Relaxed point defects in YZnAsO (R-3m)

Each is one defect in a periodic cell, named by the atoms that it adds and removes. Nearby atoms may have rearranged, and its site needn't be the most stable one. Unless it was free, the lattice is the bulk crystal's, which may come from another functional.

Zn in place of one Y atom (As14O14Y13Zn15, charge -1), loosely relaxed in r2SCAN+rVV10:
56
Lattice="-9.8377 -3.4079 0 -7.8702 6.8158 0 -1.9675 -1.136 -10.2604" pbc="T T T"
O -9.834 -3.389 -9.413
O -15.745 -0.002 -9.415
O -11.802 -0.011 -9.411
O -7.888 0.012 -9.413
O -3.931 0.366 -9.428
O -14.107 3.2 -9.427
O -9.532 3.251 -9.43
Y -7.897 -2.287 -8.876
Y -11.802 -2.239 -8.878
Y -17.673 1.137 -8.88
Y -13.797 1.096 -8.879
Y -9.818 1.124 -8.886
Y -5.911 1.165 -8.885
Zn -11.789 4.496 -8.755
As -5.793 -1.192 -6.995
As -11.818 2.38 -6.983
As -9.917 5.623 -6.961
As -13.769 -1.108 -6.785
As -9.824 -1.139 -6.825
As -15.784 2.272 -6.779
As -7.858 2.26 -6.802
Zn -7.776 -0.042 -6.075
Zn -11.783 0.086 -6.065
Zn -9.931 -3.427 -6.029
Zn -3.919 0.016 -6.001
Zn -13.794 3.414 -6.007
Zn -9.836 3.399 -5.987
Zn -5.911 3.42 -5.94
Zn -5.853 -1.139 -4.306
Zn -11.804 2.299 -4.276
Zn -9.861 5.672 -4.301
Zn -9.837 -1.155 -4.248
Zn -13.791 -1.127 -4.21
Zn -15.778 2.288 -4.211
Zn -7.882 2.266 -4.237
As -7.839 -0.02 -3.459
As -9.893 -3.413 -3.364
As -11.8 0.02 -3.435
As -3.916 -0.002 -3.381
As -13.766 3.427 -3.411
As -9.845 3.433 -3.378
As -5.926 3.424 -3.343
Y -7.858 -2.249 -1.381
Y -13.771 1.138 -1.389
Y -9.839 1.121 -1.386
Y -5.917 1.146 -1.378
Y -1.969 1.14 -1.279
Y -11.817 4.54 -1.278
Y -7.857 4.55 -1.286
O -9.787 -1.129 -0.871
O -5.919 -1.091 -0.863
O -11.782 2.216 -0.864
O -7.909 2.226 -0.867
O -15.7 2.327 -0.864
O -3.975 2.275 -0.868
O -9.853 5.679 -0.531

Zn in place of one Y atom (As14O14Y13Zn15, charge -2, atomic moments summing to 0.6 μB), relaxed in r2SCAN+rVV10:
56
Lattice="-9.8377 -3.4079 0 -7.8702 6.8158 0 -1.9675 -1.136 -10.2604" pbc="T T T"
O -9.493 3.231 -9.455
O -9.824 -3.384 -9.403
O -15.739 0 -9.407
O -11.803 -0.009 -9.402
O -7.901 0.01 -9.408
O -3.941 0.401 -9.445
O -14.127 3.193 -9.449
Y -7.891 -2.282 -8.87
Y -11.804 -2.243 -8.872
Y -17.674 1.143 -8.875
Y -13.792 1.105 -8.874
Y -9.827 1.131 -8.878
Y -5.921 1.162 -8.88
Zn -11.788 4.527 -8.846
As -5.841 -1.171 -6.958
As -9.901 5.639 -6.953
As -11.809 2.327 -6.935
As -13.768 -1.107 -6.777
As -9.837 -1.144 -6.808
As -15.771 2.278 -6.77
As -7.854 2.258 -6.796
Zn -9.93 -3.441 -6.007
Zn -7.799 -0.05 -6.032
Zn -3.932 0.004 -6.023
Zn -11.784 0.084 -6.011
Zn -13.767 3.42 -6.028
Zn -9.84 3.414 -6.023
Zn -5.908 3.422 -5.944
Zn -5.902 -1.128 -4.317
Zn -11.796 2.245 -4.301
Zn -9.825 5.686 -4.313
Zn -9.839 -1.157 -4.242
Zn -13.787 -1.139 -4.207
Zn -15.764 2.298 -4.207
Zn -7.886 2.269 -4.236
As -11.803 -0.014 -3.368
As -7.865 -0.005 -3.407
As -3.926 -0.014 -3.398
As -13.748 3.423 -3.412
As -9.851 3.431 -3.398
As -9.865 -3.405 -3.332
As -5.923 3.425 -3.345
Y -7.848 -2.249 -1.374
Y -13.766 1.142 -1.383
Y -9.838 1.119 -1.377
Y -5.925 1.147 -1.377
Y -1.972 1.144 -1.294
Y -11.81 4.545 -1.302
Y -7.862 4.553 -1.308
O -9.776 -1.135 -0.853
O -5.915 -1.078 -0.862
O -11.78 2.212 -0.861
O -7.918 2.227 -0.863
O -15.683 2.336 -0.857
O -4.002 2.277 -0.86
O -9.849 5.675 -0.691

One O vacancy (As32O31Y32Zn32, charge +2), relaxed in r2SCAN+rVV10:
127
Lattice="7.8702 -4.5438 -10.2604 0 9.0877 -10.2604 7.8702 4.5438 10.2604" pbc="T T T"
As 7.862 4.543 -17.1
Zn 7.863 2.284 -16.256
Zn 5.899 5.677 -16.257
Zn 9.826 5.676 -16.259
Zn 7.86 4.559 -14.535
As 7.858 2.342 -13.551
As 5.931 5.665 -13.558
As 9.789 5.665 -13.559
Y 5.657 3.267 -11.755
Y 10.067 3.267 -11.757
Y 7.864 7.092 -11.755
Y 7.862 -0.02 -11.659
Y 3.908 6.823 -11.657
Y 11.816 6.826 -11.658
O 7.863 -2.262 -11.103
O 5.84 1.101 -11.108
O 9.884 1.101 -11.109
O 3.871 4.52 -11.109
O 11.853 4.517 -11.108
O 1.964 7.95 -11.102
O 5.89 8.016 -11.109
O 9.839 8.017 -11.11
O 13.758 7.954 -11.103
O 6.044 3.493 -9.574
O 9.674 3.496 -9.579
O 7.864 6.651 -9.574
O 7.861 0.014 -9.431
O 3.935 6.811 -9.431
O 11.787 6.812 -9.431
Y 7.861 -2.267 -8.882
Y 5.904 1.137 -8.895
Y 9.818 1.134 -8.896
Y 3.922 4.565 -8.896
Y 11.8 4.565 -8.895
Y 1.956 7.96 -8.882
Y 5.885 7.953 -8.897
Y 9.838 7.954 -8.896
Y 13.765 7.962 -8.882
Y 7.862 4.548 -8.705
As 3.943 2.279 -6.9
As 7.864 2.256 -6.86
As 11.786 2.279 -6.901
As 5.887 5.681 -6.865
As 9.839 5.681 -6.864
As 7.865 9.071 -6.901
As 5.892 -1.145 -6.831
As 9.836 -1.146 -6.831
As 1.952 5.678 -6.83
As 13.775 5.679 -6.831
As 3.926 9.092 -6.835
As 11.801 9.092 -6.832
Zn 3.92 0.014 -6.013
Zn 7.865 -0.012 -6.025
Zn 11.807 0.015 -6.014
Zn 1.967 3.396 -6.012
Zn 5.889 3.405 -6.011
Zn 9.838 3.404 -6.011
Zn 13.761 3.399 -6.013
Zn 3.92 6.821 -6.033
Zn 7.862 6.828 -6.012
Zn 11.807 6.822 -6.031
Zn 5.911 10.229 -6.014
Zn 9.817 10.229 -6.012
Zn 3.924 2.279 -4.268
Zn 7.86 2.319 -4.271
Zn 11.791 2.281 -4.27
Zn 5.935 5.66 -4.274
Zn 9.788 5.661 -4.274
Zn 7.857 9.093 -4.269
Zn 5.89 -1.143 -4.232
Zn 9.829 -1.144 -4.231
Zn 1.942 5.691 -4.231
Zn 13.777 5.692 -4.233
Zn 3.914 9.093 -4.236
Zn 11.805 9.096 -4.23
As 3.924 0.012 -3.41
As 11.793 0.015 -3.411
As 7.859 0.066 -3.435
As 1.957 3.415 -3.41
As 5.89 3.414 -3.41
As 9.826 3.416 -3.409
As 13.757 3.417 -3.41
As 3.977 6.789 -3.442
As 7.859 6.829 -3.411
As 11.743 6.792 -3.439
As 5.891 10.231 -3.413
As 9.824 10.231 -3.411
Y 1.955 1.131 -1.382
Y 13.769 1.134 -1.383
Y 5.878 1.172 -1.373
Y 9.846 1.173 -1.372
Y 3.951 4.505 -1.373
Y 7.861 4.545 -1.372
Y 11.773 4.506 -1.373
Y 9.788 7.948 -1.373
Y 5.936 7.95 -1.375
Y 7.859 11.364 -1.382
O 3.924 2.27 -0.834
O 7.862 2.282 -0.837
O 11.801 2.271 -0.834
O 5.897 5.682 -0.836
O 9.826 5.681 -0.836
O 7.862 9.097 -0.835
O 1.947 1.133 0.848
O 13.774 1.134 0.848
O 7.86 4.549 0.845
O 7.86 11.375 0.848
O 5.882 1.139 0.854
O 9.84 1.14 0.854
O 3.919 4.536 0.855
O 11.802 4.537 0.855
O 5.899 7.968 0.854
O 9.822 7.967 0.855
Y 3.927 2.278 1.394
Y 7.861 2.287 1.389
Y 11.795 2.28 1.395
Y 5.899 5.685 1.39
Y 9.822 5.685 1.39
Y 7.861 9.094 1.394
As 5.898 3.408 3.402
As 9.83 3.408 3.402
As 7.864 6.813 3.404
Zn 7.863 4.547 4.257
Zn 5.894 3.417 6.004
Zn 9.823 3.415 6.003
Zn 7.855 6.813 6.004
As 7.859 4.551 6.868
